Relaxed structures: Im-3m Fe(100) on Pnma SrHfO3(010)

4 cells of Fe(100) on 1 of SrHfO3(010), with [010] along [001]; the film is strained by +1.2% and +0.9% in the plane and −1.2% along its normal. The learned potential PET-MAD placed the film on the substrate, for up to three pairs of terminations. DFT then relaxed up to 6 Å on each side of the interface, with the rest of the substrate held and the rest of the film rigid, and the same atoms of each slab alone.

The interface (Fe36Hf10O30Sr10), relaxed in r2SCAN+rVV10:
86
Lattice="5.7614 0 0 0 5.779 0 0 0 44.8" pbc="T T F"
O 3.241 2.734 6.61
O 5.402 5.622 6.609
Sr 2.999 0.218 6.75
Sr 5.648 3.11 6.753
O 1.177 1.712 8.372
O 1.706 4.602 8.372
Hf 0.015 0.022 8.605
Hf 2.866 2.91 8.605
O 4.068 1.192 8.893
O 4.577 4.08 8.893
O 0.386 0.096 10.688
Sr 5.743 2.741 10.705
O 2.497 2.986 10.688
Sr 2.902 5.629 10.704
O 4.139 1.263 12.428
O 4.503 4.152 12.428
Hf 0 0 12.72
Hf 2.881 2.889 12.72
O 1.258 1.627 13.011
O 1.622 4.516 13.011
Sr 2.851 0.141 14.756
O 3.273 2.81 14.756
Sr 0.03 3.031 14.756
O 5.369 5.7 14.756
O 1.258 1.627 16.502
O 1.622 4.516 16.502
Hf 0 0 16.793
Hf 2.881 2.889 16.793
O 4.139 1.263 17.084
O 4.503 4.152 17.084
O 0.393 0.079 18.829
Sr 5.731 2.748 18.829
O 2.488 2.969 18.829
Sr 2.91 5.638 18.829
O 4.103 1.228 20.611
O 4.541 4.118 20.611
Hf 2.866 2.883 20.864
Hf 0.016 5.772 20.864
O 1.199 1.689 21.133
O 1.683 4.578 21.133
O 3.193 2.844 22.901
O 5.452 5.731 22.901
Sr 2.897 0.08 22.961
Sr 5.748 2.969 22.962
O 1.424 1.476 24.736
O 1.463 4.366 24.736
Hf 0.005 0.017 24.93
Hf 2.881 2.906 24.931
O 4.305 1.437 25.019
O 4.343 4.326 25.02
Fe 1.443 1.462 26.89
Fe 1.446 4.353 26.89
Fe 4.321 1.456 26.98
Fe 4.329 4.344 26.98
Fe 0.03 0.013 28.255
Fe 2.878 0.013 28.339
Fe 0.011 2.902 28.339
Fe 2.859 2.903 28.256
Fe 1.445 1.458 29.719
Fe 4.325 1.457 29.705
Fe 1.445 4.347 29.719
Fe 4.326 4.347 29.705
Fe 0.004 0.012 31.128
Fe 2.887 0.012 31.132
Fe 0.003 2.902 31.132
Fe 2.885 2.902 31.128
Fe 1.445 1.457 32.529
Fe 4.326 1.457 32.529
Fe 1.445 4.347 32.529
Fe 4.326 4.347 32.529
Fe 0.005 0.012 33.94
Fe 2.885 0.012 33.94
Fe 0.005 2.902 33.94
Fe 2.885 2.902 33.94
Fe 1.445 1.457 35.351
Fe 4.326 1.457 35.351
Fe 1.445 4.347 35.351
Fe 4.326 4.347 35.351
Fe 0.005 0.012 36.762
Fe 2.885 0.012 36.762
Fe 0.005 2.902 36.762
Fe 2.885 2.902 36.762
Fe 1.445 1.457 38.173
Fe 4.326 1.457 38.173
Fe 1.445 4.347 38.173
Fe 4.326 4.347 38.173

The strained slab of Im-3m Fe(100) alone (Fe36), relaxed in r2SCAN+rVV10:
36
Lattice="5.7614 0 0 0 5.779 0 0 0 25.6" pbc="T T F"
Fe 1.444 1.456 7.215
Fe 4.325 1.456 7.215
Fe 1.444 4.346 7.215
Fe 4.325 4.346 7.215
Fe 0.004 0.012 8.537
Fe 2.885 0.012 8.537
Fe 0.004 2.901 8.537
Fe 2.885 2.901 8.537
Fe 1.444 1.456 9.981
Fe 4.325 1.456 9.981
Fe 1.444 4.346 9.981
Fe 4.325 4.346 9.981
Fe 0.004 0.012 11.387
Fe 2.885 0.012 11.387
Fe 0.004 2.901 11.387
Fe 2.885 2.901 11.387
Fe 1.444 1.457 12.8
Fe 4.325 1.457 12.8
Fe 1.444 4.346 12.8
Fe 4.325 4.346 12.8
Fe 0.004 0.012 14.211
Fe 2.885 0.012 14.211
Fe 0.004 2.901 14.211
Fe 2.885 2.901 14.211
Fe 1.444 1.457 15.622
Fe 4.325 1.457 15.622
Fe 1.444 4.346 15.622
Fe 4.325 4.346 15.622
Fe 0.004 0.012 17.033
Fe 2.885 0.012 17.033
Fe 0.004 2.901 17.033
Fe 2.885 2.901 17.033
Fe 1.444 1.457 18.444
Fe 4.325 1.457 18.444
Fe 1.444 4.346 18.444
Fe 4.325 4.346 18.444
